Relaxed surfaces of NaYHgS3 (Cmcm)

Miller indices refer to the conventional cell with roughly a = 4.0 Å, b = 13.3 Å, c = 10.4 Å. A slab's termination, or an adsorbate's site, needn't be the most stable one. Unless it was free, the lattice is the bulk crystal's, which may come from another functional.

A (130) slab (8 Hg, 8 Na, 24 S and 8 Y atoms), relaxed in r2SCAN+rVV10 with the first 22 atoms held:
48
Lattice="8.7335 0 0 0 10.5618 0 0 0 26.0514" pbc="T T F"
S 2.57 2.64 10.86
Na 8.474 2.64 10.936
S 6.013 0.512 11.354
S 6.013 4.769 11.354
Y 3.338 0 11.574
Y 3.338 5.281 11.574
S 0.664 5.793 11.794
S 0.664 10.05 11.794
Na 6.936 7.921 12.212
S 4.107 7.921 12.288
Hg 1.526 7.921 12.595
Hg 2.453 2.64 13.457
Na 5.776 2.64 13.839
S 8.606 2.64 13.763
S 3.315 0.512 14.258
S 3.315 4.769 14.258
Y 0.641 0 14.477
Y 0.641 5.281 14.477
S 6.7 5.793 14.697
S 6.7 10.05 14.697
Na 4.239 7.921 15.115
S 1.409 7.921 15.192
Hg 8.327 2.64 7.687
S 8.545 0.324 7.802
S 8.545 4.957 7.802
S 5.409 2.64 7.877
Na 2.657 2.64 8.041
Y 6.099 5.287 8.755
S 3.38 5.637 8.835
S 3.38 10.206 8.835
Y 6.099 10.556 8.755
Na 0.68 7.921 9.051
S 6.646 7.921 9.059
Hg 3.974 7.921 9.235
Hg 5.169 2.64 10.403
Hg 7.544 7.921 15.648
Hg 0.005 2.64 16.816
Na 3.3 2.64 17
S 6.067 2.64 16.992
S 0.6 0.356 17.217
S 0.6 4.925 17.217
Y 6.614 0.006 17.296
Y 6.614 5.275 17.296
Na 1.322 7.921 18.01
S 4.167 5.605 18.249
S 7.303 7.921 18.174
S 4.167 10.238 18.249
Hg 4.385 7.921 18.364

A (130) slab (12 Hg, 12 Na, 36 S and 12 Y atoms), relaxed in r2SCAN+rVV10 with the first 24 atoms held:
72
Lattice="8.7335 0 0 0 10.5618 0 0 0 31.858" pbc="T T F"
Hg 2.453 2.64 13.457
Na 5.776 2.64 13.839
S 8.606 2.64 13.763
S 3.315 0.512 14.258
S 3.315 4.769 14.258
Y 0.641 0 14.477
Y 0.641 5.281 14.477
S 6.7 5.793 14.697
S 6.7 10.05 14.697
Na 4.239 7.921 15.115
S 1.409 7.921 15.192
Hg 7.562 7.921 15.498
Hg 8.489 2.64 16.36
Na 3.079 2.64 16.743
S 5.908 2.64 16.667
S 0.618 0.512 17.161
S 0.618 4.769 17.161
Y 6.677 0 17.381
Y 6.677 5.281 17.381
S 4.002 5.793 17.601
S 4.002 10.05 17.601
Na 1.541 7.921 18.019
S 7.445 7.921 18.095
Hg 4.864 7.921 18.401
Hg 8.344 2.64 7.648
S 8.544 0.317 7.714
S 8.544 4.964 7.714
S 5.424 2.64 7.838
Na 2.661 2.64 7.993
Y 6.122 0.012 8.73
Y 6.122 5.269 8.73
Na 0.601 7.921 8.72
S 3.4 5.599 8.778
S 3.4 10.244 8.778
Hg 3.833 7.921 8.992
S 6.603 7.921 8.961
Hg 5.076 2.64 10.351
S 2.526 2.64 10.824
Na 8.393 2.64 11.041
S 6.053 0.565 11.327
S 6.053 4.716 11.327
Y 3.338 5.32 11.552
Y 3.338 10.523 11.552
S 0.648 5.747 11.749
S 0.648 10.096 11.749
Na 6.874 7.921 11.865
S 4.051 7.921 12.071
Hg 1.465 7.921 12.489
Hg 5.852 2.64 19.369
S 3.266 2.64 19.787
Na 0.443 2.64 19.993
S 6.67 0.466 20.109
S 6.67 4.815 20.109
Y 3.98 0.039 20.306
Y 3.98 5.242 20.306
S 1.264 5.846 20.531
S 1.264 9.996 20.531
Na 7.658 7.921 20.817
S 4.791 7.921 21.034
Hg 2.242 7.921 21.507
S 0.714 2.64 22.897
Hg 3.485 2.64 22.866
S 3.917 0.318 23.08
Na 6.717 2.64 23.138
S 3.917 4.963 23.08
Y 1.195 5.293 23.128
Y 1.195 10.55 23.128
Na 4.657 7.921 23.865
S 1.894 7.921 24.02
S 7.507 5.598 24.144
S 7.507 10.244 24.144
Hg 7.707 7.921 24.211
